Relaxed surfaces of Ti5O2C3 (C2/m)

Miller indices refer to the conventional cell with roughly a = 21.8 Å, b = 3.0 Å, c = 6.1 Å, beta = 98.0°. A slab's termination, or an adsorbate's site, needn't be the most stable one. Unless it was free, the lattice is the bulk crystal's, which may come from another functional.

A (100) slab with Ti2O2 beyond the crystal's formula (C6O6Ti12), relaxed in r2SCAN:
24
Lattice="3.0297 0 0 0 6.1042 0 0 0 25.4974" pbc="T T F"
O 0 3.013 7.273
O 0 6.071 7.272
Ti 1.515 1.503 7.532
Ti 1.515 4.53 7.527
C 1.515 1.499 9.502
Ti 0 3.014 9.546
C 1.515 4.539 9.495
Ti 0 6.069 9.554
Ti 1.515 1.402 11.645
Ti 1.515 4.616 11.564
O 0 3.04 11.721
C 0 6.049 11.694
C 1.515 1.473 13.803
O 1.515 4.482 13.777
Ti 0 0.015 13.852
Ti 0 2.906 13.933
Ti 1.515 1.453 15.943
C 0 2.983 16.003
Ti 1.515 4.508 15.952
C 0 6.023 15.995
Ti 0 2.992 17.97
Ti 0 6.019 17.966
O 1.515 1.451 18.225
O 1.515 4.509 18.225

A (100) slab with CTi7O6 beyond the crystal's formula (C22O20Ti42), relaxed in r2SCAN:
84
Lattice="6.0595 0 0 3.0297 6.1042 0 0 0 36.2592" pbc="T T F"
O 0.15 0.188 7.359
O 2.88 0.188 7.359
O 3.174 2.988 7.386
O 5.915 2.988 7.386
Ti 4.545 4.637 7.54
Ti 4.545 1.424 7.556
Ti 1.515 1.741 7.564
Ti 0.06 0.107 9.51
Ti 2.97 0.107 9.51
C 4.545 1.535 9.524
C 1.515 1.632 9.535
Ti 3.088 3.049 9.508
Ti 6.001 3.049 9.508
C 4.545 4.619 9.493
Ti 1.515 1.505 11.588
Ti 4.545 1.461 11.583
Ti 4.545 4.706 11.613
C 3.035 0.047 11.678
C 6.054 0.047 11.678
O 3.025 3.075 11.712
O 6.064 3.075 11.712
Ti 7.574 4.687 11.754
O 1.515 1.617 13.8
O 4.545 1.633 13.806
C 4.545 4.636 13.811
C 7.574 4.64 13.815
Ti 3.046 6.089 13.836
Ti 6.043 6.089 13.836
Ti 3.041 3.219 13.908
Ti 6.048 3.219 13.908
Ti 7.574 4.66 15.943
C 3.03 0.097 15.996
C 6.06 0.097 15.996
Ti 1.515 1.589 15.968
Ti 4.545 1.596 15.957
C 3.03 3.113 15.997
C 6.06 3.113 15.997
Ti 4.545 4.652 15.97
Ti 3.034 0.072 18.13
Ti 6.055 0.072 18.13
O 1.515 1.594 18.112
O 4.545 1.597 18.111
Ti 3.03 3.124 18.13
Ti 6.059 3.124 18.13
O 4.545 4.655 18.148
O 7.574 4.652 18.148
C 3.03 0.048 20.263
C 6.06 0.048 20.263
Ti 1.515 1.597 20.289
Ti 4.545 1.589 20.316
C 3.03 3.136 20.263
C 6.059 3.136 20.263
Ti 4.545 4.66 20.292
Ti 7.574 4.652 20.302
Ti 3.013 0.16 22.424
Ti 6.076 0.16 22.424
C 1.515 1.613 22.448
C 4.545 1.609 22.444
Ti 3.018 3.03 22.352
Ti 6.071 3.03 22.352
O 4.545 4.632 22.459
O 7.574 4.615 22.453
Ti 4.545 1.561 24.505
O 3.034 3.174 24.547
O 6.055 3.174 24.547
C 3.035 0.098 24.581
C 6.054 0.098 24.581
Ti 1.515 1.543 24.646
Ti 4.545 4.744 24.671
Ti 7.574 4.788 24.677
Ti 0.06 0.038 26.749
Ti 2.97 0.038 26.749
C 4.545 4.617 26.724
C 7.574 4.714 26.735
C 1.515 1.63 26.767
Ti 2.971 3.2 26.752
Ti 6.118 3.2 26.752
Ti 1.515 1.612 28.719
Ti 4.545 4.508 28.695
Ti 7.574 4.825 28.703
O 2.885 3.261 28.873
O 6.204 3.261 28.873
O 3.179 6.061 28.9
O 5.91 6.061 28.9

A (100) slab with CTi9O6 beyond the crystal's formula (C22O20Ti44), relaxed in r2SCAN:
86
Lattice="6.0595 0 0 3.0297 6.1042 0 0 0 36.2592" pbc="T T F"
O 3.018 0.056 7.288
O 6.071 0.056 7.288
O 3.039 3.105 7.29
O 6.05 3.105 7.29
Ti 4.545 1.548 7.543
Ti 1.515 1.627 7.542
Ti 4.545 4.628 7.556
Ti 7.574 4.614 7.605
Ti 2.991 0.083 9.539
Ti 6.098 0.083 9.539
C 1.515 1.592 9.526
C 4.545 1.574 9.516
Ti 3.06 3.083 9.533
Ti 6.03 3.083 9.533
C 4.545 4.619 9.537
Ti 1.515 1.49 11.586
Ti 4.545 1.481 11.572
Ti 4.545 4.704 11.622
C 3.043 0.048 11.682
C 6.046 0.048 11.682
O 3.013 3.079 11.714
O 6.077 3.079 11.714
Ti 7.574 4.687 11.776
O 1.515 1.617 13.803
O 4.545 1.633 13.811
C 4.545 4.637 13.815
C 7.574 4.642 13.826
Ti 3.047 6.093 13.834
Ti 6.042 6.093 13.834
Ti 3.043 3.219 13.909
Ti 6.046 3.219 13.909
Ti 7.574 4.661 15.94
C 3.03 0.098 15.996
C 6.06 0.098 15.996
Ti 1.515 1.59 15.973
Ti 4.545 1.594 15.959
C 3.029 3.113 15.996
C 6.06 3.113 15.996
Ti 4.545 4.654 15.976
Ti 3.036 0.072 18.13
Ti 6.053 0.072 18.13
O 1.515 1.593 18.11
O 4.545 1.598 18.113
Ti 3.03 3.124 18.13
Ti 6.059 3.124 18.13
O 4.545 4.656 18.149
O 7.574 4.65 18.146
C 3.03 0.047 20.263
C 6.06 0.047 20.263
Ti 1.515 1.595 20.284
Ti 4.545 1.588 20.32
C 3.03 3.136 20.264
C 6.059 3.136 20.264
Ti 4.545 4.659 20.286
Ti 7.574 4.654 20.3
Ti 3.013 0.156 22.425
Ti 6.077 0.156 22.425
C 1.515 1.612 22.444
C 4.545 1.607 22.433
Ti 3.016 3.03 22.35
Ti 6.073 3.03 22.35
O 7.574 4.616 22.448
O 4.545 4.631 22.456
Ti 4.545 1.562 24.483
O 3.047 3.169 24.546
O 6.042 3.169 24.546
C 3.043 0.096 24.577
C 6.046 0.096 24.577
Ti 1.515 1.545 24.637
Ti 4.545 4.759 24.673
Ti 7.574 4.768 24.687
Ti 0.039 0.062 26.72
Ti 2.991 0.062 26.72
C 1.515 1.63 26.722
Ti 3 3.166 26.726
Ti 6.089 3.166 26.726
C 4.545 4.657 26.733
C 7.574 4.674 26.743
Ti 1.515 1.621 28.703
Ti 4.545 1.634 28.654
Ti 4.545 4.622 28.717
Ti 7.574 4.701 28.716
O 3.018 0.089 28.971
O 6.071 0.089 28.971
O 3.02 3.144 28.969
O 6.069 3.144 28.969
